Relaxed structures: Pnma Ca2GeO4(100) on P21/c La2SiO5(100)

3 cells of Ca2GeO4(100) on 2 of La2SiO5(100), with [010] along [001]; the film is strained by +3.6% and −4.5% in the plane and +0.7% along its normal. The learned potential PET-MAD placed the film on the substrate, for up to three pairs of terminations. DFT then relaxed up to 6 Å on each side of the interface, with the rest of the substrate held and the rest of the film rigid, and the same atoms of each slab alone.

The interface (48 Ca, 24 Ge, 48 La, 216 O and 24 Si atoms), relaxed in r2SCAN+rVV10:
360
Lattice="7.0117 0 0 0 15.003 0 0 0 60.48" pbc="T T F"
O 5.381 4.184 6.514
La 3.077 4.416 6.532
La 6.583 6.833 6.531
O 1.875 7.061 6.511
O 5.381 11.686 6.514
La 3.077 11.918 6.532
La 6.583 14.335 6.531
O 1.875 14.562 6.511
O 6.694 1.685 6.564
O 3.188 2.057 6.554
O 6.694 9.187 6.564
O 3.188 9.559 6.554
Si 2.995 0.573 7.144
Si 6.502 3.172 7.148
Si 2.995 8.075 7.144
Si 6.502 10.673 7.148
O 0.812 4.177 7.181
O 4.316 7.069 7.18
O 0.812 11.678 7.181
O 4.316 14.571 7.18
O 2.751 0.82 8.786
O 6.256 2.931 8.791
O 3.131 4.634 8.783
O 6.638 6.611 8.783
O 2.751 8.322 8.786
O 6.256 10.433 8.791
O 3.131 12.136 8.783
O 6.638 14.112 8.783
La 0.793 4.695 9.667
La 4.298 6.557 9.665
La 0.793 12.196 9.667
La 4.298 14.059 9.665
La 0.518 1.007 9.91
La 4.025 2.742 9.913
La 0.518 8.509 9.91
La 4.025 10.243 9.913
O 5.261 0.927 10.795
O 1.755 2.817 10.797
O 5.261 8.428 10.795
O 1.755 10.319 10.797
O 5.526 4.762 10.864
O 2.02 6.491 10.864
O 5.526 12.263 10.864
O 2.02 13.992 10.864
O 0.614 0.531 12.376
O 4.12 3.22 12.376
Si 5.333 4.335 12.427
Si 1.827 6.917 12.427
O 0.614 8.032 12.376
O 4.12 10.722 12.376
Si 5.333 11.837 12.427
Si 1.827 14.418 12.427
O 3.093 0.281 13.005
O 6.598 3.47 13.005
O 3.093 7.782 13.005
O 6.598 10.972 13.005
La 5.428 1.155 13.223
La 1.922 2.596 13.223
La 5.428 8.656 13.223
La 1.922 10.098 13.223
O 1.589 5.646 13.382
O 5.095 5.607 13.382
O 1.589 13.147 13.382
O 5.095 13.108 13.382
O 0.286 1.856 15.013
O 3.792 1.895 15.013
O 0.286 9.357 15.013
O 3.792 9.396 15.013
La 6.964 4.905 15.173
La 3.458 6.347 15.173
La 6.964 12.407 15.173
La 3.458 13.848 15.173
O 2.288 4.032 15.39
O 5.793 7.221 15.39
O 2.288 11.533 15.39
O 5.793 14.722 15.39
Si 0.047 0.585 15.968
Si 3.553 3.166 15.968
O 4.766 4.281 16.019
O 1.26 6.971 16.019
Si 0.047 8.086 15.968
Si 3.553 10.668 15.968
O 4.766 11.783 16.019
O 1.26 14.472 16.019
O 6.862 0.994 17.545
O 3.356 2.757 17.545
O 6.862 8.495 17.545
O 3.356 10.259 17.545
O 0.116 4.699 17.601
O 3.622 6.553 17.601
O 0.116 12.201 17.601
O 3.622 14.055 17.601
La 4.862 4.686 18.493
La 1.357 6.566 18.493
La 4.862 12.187 18.493
La 1.357 14.068 18.493
La 4.567 0.935 18.696
La 1.062 2.816 18.696
La 4.567 8.437 18.696
La 1.062 10.317 18.696
O 2.303 0.948 19.589
O 5.808 2.802 19.589
O 2.568 4.744 19.645
O 6.074 6.508 19.645
O 2.303 8.45 19.589
O 5.808 10.304 19.589
O 2.568 12.246 19.645
O 6.074 14.009 19.645
O 4.664 0.531 21.17
O 1.158 3.22 21.17
Si 2.371 4.335 21.221
Si 5.877 6.917 21.221
O 4.664 8.032 21.17
O 1.158 10.722 21.17
Si 2.371 11.837 21.221
Si 5.877 14.418 21.221
O 0.131 0.281 21.799
O 3.637 3.47 21.799
O 0.131 7.782 21.799
O 3.637 10.972 21.799
La 2.466 1.155 22.017
La 5.972 2.596 22.017
La 2.466 8.656 22.017
La 5.972 10.098 22.017
O 2.132 5.607 22.176
O 5.638 5.646 22.176
O 2.132 13.108 22.176
O 5.638 13.147 22.176
O 0.83 1.895 23.807
O 4.335 1.856 23.807
O 0.83 9.396 23.807
O 4.335 9.357 23.807
La 4.002 4.905 23.967
La 0.496 6.347 23.967
La 4.002 12.407 23.967
La 0.496 13.848 23.967
O 6.337 4.032 24.184
O 2.831 7.221 24.184
O 6.337 11.533 24.184
O 2.831 14.722 24.184
Si 4.097 0.585 24.762
Si 0.591 3.166 24.762
O 1.804 4.281 24.813
O 5.31 6.971 24.813
Si 4.097 8.086 24.762
Si 0.591 10.668 24.762
O 1.804 11.783 24.813
O 5.31 14.472 24.813
O 3.898 1.014 26.335
O 0.381 2.765 26.344
O 3.908 8.505 26.33
O 0.391 10.225 26.316
O 4.211 4.687 26.412
O 0.625 6.556 26.396
O 4.172 12.171 26.394
O 0.652 14.076 26.421
La 1.9 4.715 27.261
La 5.431 6.552 27.301
La 1.918 12.222 27.29
La 5.397 14.008 27.276
La 5.109 2.817 27.53
La 1.599 8.474 27.51
La 5.089 10.271 27.473
La 1.585 0.938 27.569
O 3.067 6.615 28.205
O 6.686 11.984 28.316
O 6.243 0.914 28.379
O 2.815 2.847 28.434
O 6.407 8.464 28.405
O 2.787 10.328 28.446
O 3.121 14.124 28.385
O 6.771 4.748 28.611
Si 3.026 6.835 29.825
Si 6.408 11.799 29.918
O 1.413 0.239 29.99
O 5.208 3.307 30.008
O 5.178 10.704 29.967
Si 2.82 14.397 30.01
Si 6.575 4.237 30.162
O 1.709 7.786 30.153
O 4.348 7.637 30.262
O 3.896 0.527 30.509
O 2.795 5.392 30.521
O 6.161 13.292 30.45
O 2.676 12.916 30.648
La 6.184 0.707 30.679
O 0.572 3.025 30.718
La 3.011 2.999 30.762
La 6.366 8.553 30.763
O 0.527 11.019 30.822
La 2.963 10.559 30.88
O 6.724 5.409 31.282
Ca 1.624 6.401 32.233
Ca 0.588 13.041 32.25
O 2.172 9.064 32.744
O 5.054 9.068 32.755
Ca 0.035 3.546 32.902
O 4.871 3.797 32.933
O 5.282 14.238 32.903
O 2.225 14.33 32.95
O 2.146 4.096 33.216
O 3.558 11.742 33.259
Ge 3.728 13.511 33.377
Ge 3.613 8.446 33.556
O 3.442 6.724 33.748
Ge 3.583 3.401 34.014
O 0.314 6.866 34.144
O 0.165 12.012 34.178
O 0.109 1.821 34.271
O 3.558 1.748 34.427
Ca 5.35 5.707 34.503
Ca 5.367 10.638 34.5
Ca 1.886 10.579 34.638
Ca 1.896 0.392 34.902
Ca 5.35 0.434 34.863
Ca 1.971 5.542 35.18
O 3.645 9.215 35.165
O 3.694 13.877 35.16
O 3.791 4.346 35.496
O 0.051 4.362 35.618
O 0.097 9.448 35.631
Ge 0.115 7.724 35.717
Ge 0.089 2.631 35.875
Ge 0.11 12.628 35.855
O 0.101 14.352 35.901
O 5.67 7.006 36.422
O 1.53 11.899 36.605
O 5.692 11.881 36.563
O 5.715 1.946 36.701
O 1.498 2.004 36.705
O 1.442 7.076 36.715
Ca 3.642 2.887 37.238
Ca 3.631 8.033 37.183
Ca 3.62 12.911 37.2
Ca 0.078 0.448 37.905
Ca 0.078 5.449 37.905
Ca 0.078 10.45 37.905
O 4.996 4.435 38.535
O 2.166 4.456 38.532
O 4.996 9.436 38.535
O 2.166 9.457 38.532
O 4.996 14.437 38.535
O 2.166 14.458 38.532
Ge 3.582 0.16 39.314
Ge 3.582 5.16 39.314
Ge 3.582 10.162 39.314
O 3.567 1.891 39.367
O 3.567 6.892 39.367
O 3.567 11.893 39.367
O 0.07 1.58 39.888
O 0.07 6.581 39.888
O 0.07 11.582 39.888
Ca 1.828 3.019 40.421
Ca 5.334 3.018 40.423
Ca 1.828 8.02 40.421
Ca 5.334 8.018 40.423
Ca 1.828 13.021 40.421
Ca 5.334 13.02 40.423
O 3.587 4.455 40.953
O 3.587 9.457 40.953
O 3.587 14.457 40.953
Ge 0.075 0.876 41.528
O 0.091 4.145 41.478
Ge 0.075 5.877 41.528
O 0.091 9.146 41.478
Ge 0.075 10.878 41.528
O 0.091 14.147 41.478
O 1.49 1.581 42.312
O 5.67 1.601 42.305
O 1.49 6.582 42.312
O 5.67 6.602 42.305
O 1.49 11.583 42.312
O 5.67 11.603 42.305
Ca 3.576 0.584 42.936
Ca 3.576 5.585 42.936
Ca 3.576 10.586 42.936
Ca 0.071 3.085 43.626
Ca 0.071 8.086 43.626
Ca 0.071 13.087 43.626
O 4.995 4.08 44.249
O 4.995 9.081 44.249
O 4.995 14.082 44.249
O 2.165 4.099 44.255
O 2.165 9.1 44.255
O 2.165 14.101 44.255
Ge 3.58 3.375 45.033
Ge 3.58 8.376 45.033
Ge 3.58 13.377 45.033
O 3.597 1.643 45.084
O 3.597 6.644 45.084
O 3.597 11.645 45.084
O 0.082 1.955 45.608
O 0.082 6.955 45.608
O 0.082 11.957 45.608
Ca 1.827 0.514 46.139
Ca 5.333 0.516 46.14
Ca 1.827 5.516 46.139
Ca 5.333 5.517 46.14
Ca 1.827 10.517 46.139
Ca 5.333 10.518 46.14
O 3.575 4.079 46.672
O 3.575 9.08 46.672
O 3.575 14.081 46.672
Ge 0.079 2.659 47.248
O 0.059 4.39 47.195
Ge 0.079 7.66 47.248
O 0.059 9.392 47.195
Ge 0.079 12.661 47.248
O 0.059 14.393 47.195
O 1.492 1.932 48.026
O 5.673 1.954 48.029
O 1.492 6.933 48.026
O 5.673 6.955 48.029
O 1.492 11.934 48.026
O 5.673 11.956 48.029
Ca 3.586 2.949 48.656
Ca 3.586 7.95 48.656
Ca 3.586 12.951 48.656
Ca 0.07 0.467 49.358
Ca 0.07 5.468 49.358
Ca 0.07 10.469 49.358
O 2.166 4.462 49.921
O 4.985 4.465 49.921
O 2.166 9.463 49.921
O 4.985 9.466 49.921
O 2.166 14.464 49.921
O 4.985 14.467 49.921
Ge 3.575 0.173 50.688
Ge 3.575 5.174 50.688
Ge 3.575 10.175 50.688
O 3.577 1.897 50.833
O 3.577 6.898 50.833
O 3.577 11.899 50.833
O 0.07 1.654 51.307
O 0.07 6.655 51.307
O 0.07 11.656 51.307
Ca 1.764 3.07 51.806
Ca 5.386 3.069 51.807
Ca 1.764 8.07 51.806
Ca 5.386 8.07 51.807
Ca 1.764 13.072 51.806
Ca 5.386 13.071 51.807
O 3.575 4.419 52.328
O 3.575 9.42 52.328
O 3.575 14.421 52.328
O 0.068 4.235 52.741
O 0.068 9.236 52.741
O 0.068 14.237 52.741
Ge 0.07 0.942 52.966
Ge 0.07 5.943 52.966
Ge 0.07 10.944 52.966
O 1.582 1.558 53.642
O 5.569 1.559 53.643
O 1.582 6.559 53.642
O 5.569 6.56 53.643
O 1.582 11.56 53.642
O 5.569 11.561 53.643
Ca 3.576 0.773 53.978
Ca 3.576 5.774 53.978
Ca 3.576 10.775 53.978

The strained slab of Pnma Ca2GeO4(100) alone (48 Ca, 24 Ge and 96 O atoms), relaxed in r2SCAN+rVV10:
168
Lattice="7.0117 0 0 0 15.003 0 0 0 34.56" pbc="T T F"
Ca 0.066 3.281 6.589
Ca 0.066 8.281 6.589
Ca 0.066 13.282 6.589
O 2.063 4.054 6.913
O 5.08 4.054 6.913
O 2.064 9.055 6.913
O 5.08 9.055 6.913
O 2.063 14.055 6.913
O 5.08 14.056 6.913
Ge 3.572 3.436 7.6
Ge 3.572 8.437 7.6
Ge 3.572 13.438 7.6
O 3.572 1.729 7.822
O 3.572 6.73 7.822
O 3.572 11.731 7.822
O 0.066 1.917 8.226
O 0.065 6.918 8.226
O 0.066 11.918 8.226
Ca 1.878 0.567 8.753
Ca 5.266 0.566 8.753
Ca 1.878 5.568 8.753
Ca 5.266 5.567 8.753
Ca 1.878 10.569 8.753
Ca 5.266 10.568 8.753
O 3.572 4.153 9.256
O 3.572 9.154 9.256
O 3.572 14.155 9.256
O 0.066 4.397 9.72
O 0.066 9.398 9.72
O 0.066 14.399 9.72
Ge 0.065 2.673 9.866
Ge 0.065 7.674 9.866
Ge 0.065 12.675 9.866
O 1.476 1.964 10.637
O 5.667 1.962 10.638
O 1.476 6.965 10.637
O 5.668 6.963 10.638
O 1.476 11.966 10.637
O 5.668 11.964 10.638
Ca 3.572 2.966 11.206
Ca 3.572 7.967 11.206
Ca 3.572 12.968 11.206
Ca 0.072 0.448 11.905
Ca 0.072 5.449 11.905
Ca 0.072 10.45 11.905
O 4.99 4.435 12.535
O 2.16 4.455 12.531
O 4.99 9.436 12.535
O 2.16 9.456 12.531
O 4.99 14.437 12.535
O 2.16 14.457 12.531
Ge 3.576 0.159 13.314
Ge 3.576 5.16 13.314
Ge 3.576 10.161 13.314
O 3.561 1.891 13.367
O 3.561 6.892 13.367
O 3.561 11.893 13.367
O 0.064 1.58 13.887
O 0.064 6.581 13.887
O 0.064 11.582 13.887
Ca 1.822 3.019 14.42
Ca 5.328 3.017 14.423
Ca 1.822 8.02 14.42
Ca 5.328 8.018 14.423
Ca 1.822 13.021 14.42
Ca 5.328 13.019 14.423
O 3.582 4.455 14.952
O 3.582 9.456 14.952
O 3.582 14.457 14.952
Ge 0.069 0.875 15.528
O 0.085 4.145 15.478
Ge 0.069 5.877 15.528
O 0.085 9.146 15.478
Ge 0.069 10.878 15.528
O 0.085 14.147 15.478
O 1.484 1.581 16.311
O 5.664 1.6 16.304
O 1.484 6.582 16.311
O 5.664 6.601 16.304
O 1.484 11.583 16.311
O 5.664 11.602 16.304
Ca 3.57 0.583 16.936
Ca 3.57 5.584 16.936
Ca 3.57 10.585 16.936
Ca 0.065 3.084 17.625
Ca 0.065 8.085 17.625
Ca 0.065 13.086 17.625
O 4.989 4.08 18.248
O 4.989 9.081 18.248
O 4.989 14.082 18.248
O 2.159 4.099 18.254
O 2.159 9.1 18.254
O 2.159 14.101 18.254
Ge 3.575 3.375 19.032
Ge 3.575 8.376 19.032
Ge 3.575 13.377 19.032
O 3.591 1.643 19.084
O 3.591 6.644 19.084
O 3.591 11.645 19.084
O 0.076 1.954 19.608
O 0.076 6.955 19.608
O 0.076 11.956 19.608
Ca 1.821 0.514 20.139
Ca 5.327 0.516 20.14
Ca 1.821 5.515 20.139
Ca 5.327 5.517 20.14
Ca 1.821 10.516 20.139
Ca 5.327 10.518 20.14
O 3.569 4.079 20.672
O 3.569 9.08 20.672
O 3.569 14.081 20.672
Ge 0.072 2.658 21.247
O 0.053 4.39 21.195
Ge 0.072 7.659 21.247
O 0.053 9.391 21.195
Ge 0.072 12.66 21.247
O 0.053 14.392 21.195
O 1.486 1.931 22.026
O 5.667 1.953 22.028
O 1.486 6.933 22.026
O 5.667 6.954 22.028
O 1.486 11.934 22.026
O 5.667 11.955 22.028
Ca 3.58 2.949 22.655
Ca 3.58 7.95 22.655
Ca 3.58 12.951 22.655
Ca 0.064 0.466 23.357
Ca 0.064 5.467 23.357
Ca 0.064 10.468 23.357
O 2.16 4.462 23.921
O 4.979 4.464 23.92
O 2.16 9.463 23.921
O 4.979 9.465 23.92
O 2.16 14.463 23.921
O 4.979 14.466 23.92
Ge 3.569 0.173 24.688
Ge 3.569 5.174 24.688
Ge 3.569 10.175 24.688
O 3.571 1.896 24.832
O 3.571 6.897 24.832
O 3.571 11.898 24.832
O 0.064 1.654 25.306
O 0.064 6.655 25.306
O 0.064 11.656 25.306
Ca 1.758 3.069 25.805
Ca 5.38 3.068 25.807
Ca 1.758 8.07 25.805
Ca 5.38 8.069 25.807
Ca 1.758 13.071 25.805
Ca 5.38 13.07 25.807
O 3.569 4.418 26.328
O 3.569 9.419 26.328
O 3.569 14.42 26.328
O 0.062 4.235 26.74
O 0.062 9.236 26.74
O 0.062 14.237 26.74
Ge 0.064 0.942 26.965
Ge 0.064 5.943 26.965
Ge 0.064 10.944 26.965
O 1.576 1.558 27.641
O 5.564 1.558 27.642
O 1.576 6.559 27.641
O 5.564 6.559 27.642
O 1.576 11.559 27.641
O 5.564 11.56 27.642
Ca 3.57 0.773 27.977
Ca 3.57 5.774 27.977
Ca 3.57 10.775 27.977
